Relaxed structures from a DFT study of gaseous InMe3(NH3); name: amminetrimethylindium

They can include metastable forms and fragments. An ion may have rearranged or come apart. Learned potentials proposed many of the starting structures.

The neutral form of InMe3(NH3) (3 C, 12 H, 1 In and 1 N atoms, singlet), relaxed in ωB97X-D3(BJ):
17
pbc="F F F"
In 0.054 -0.35 0.278
C -1.999 -1.037 0.167
H -2.15 -1.935 0.789
H -2.281 -1.305 -0.865
H -2.703 -0.27 0.529
C 0.678 0.822 1.991
H -0.103 1.537 2.299
H 1.599 1.389 1.778
H 0.888 0.175 2.858
C 1.562 -1.354 -0.911
H 1.885 -2.292 -0.43
H 1.181 -1.617 -1.911
H 2.461 -0.728 -1.038
N -0.235 1.532 -1.218
H 0.048 2.395 -0.766
H 0.323 1.413 -2.056
H -1.208 1.623 -1.494

The cation of InMe3(NH3) (3 C, 12 H, 1 In and 1 N atoms, charge +1, doublet), relaxed in ωB97X-D3(BJ):
17
pbc="F F F"
In -0.111 -0.582 -0.224
C -2.136 -0.847 0.289
H -2.243 -1.637 1.045
H -2.71 -1.138 -0.604
H -2.554 0.088 0.69
C 0.567 0.604 2.003
H -0.261 1.317 2.057
H 1.558 0.96 1.704
H 0.509 -0.298 2.622
C 1.834 -1.21 -0.734
H 2.189 -1.973 -0.027
H 1.831 -1.646 -1.745
H 2.528 -0.357 -0.718
N -0.236 1.436 -1.434
H 0.491 2.1 -1.176
H -0.127 1.273 -2.434
H -1.129 1.91 -1.313

The anion of InMe3(NH3) (3 C, 12 H, 1 In and 1 N atoms, charge -1, doublet), relaxed in ωB97X-D3(BJ):
17
pbc="F F F"
In 0.438 1.156 -0.072
C -0.137 -0.08 -1.84
H 0.042 -1.153 -1.637
H 0.482 0.203 -2.71
H -1.195 0.049 -2.13
C -0.195 0.173 1.831
H -1.261 0.338 2.066
H -0.011 -0.918 1.783
H 0.397 0.575 2.672
C 2.661 1.276 -0.047
H 3.054 1.737 -0.969
H 3.085 0.256 0.031
H 3.028 1.863 0.813
N -2.745 -1.638 0.068
H -3.371 -0.84 0.001
H -2.122 -1.554 -0.73
H -2.153 -1.444 0.871
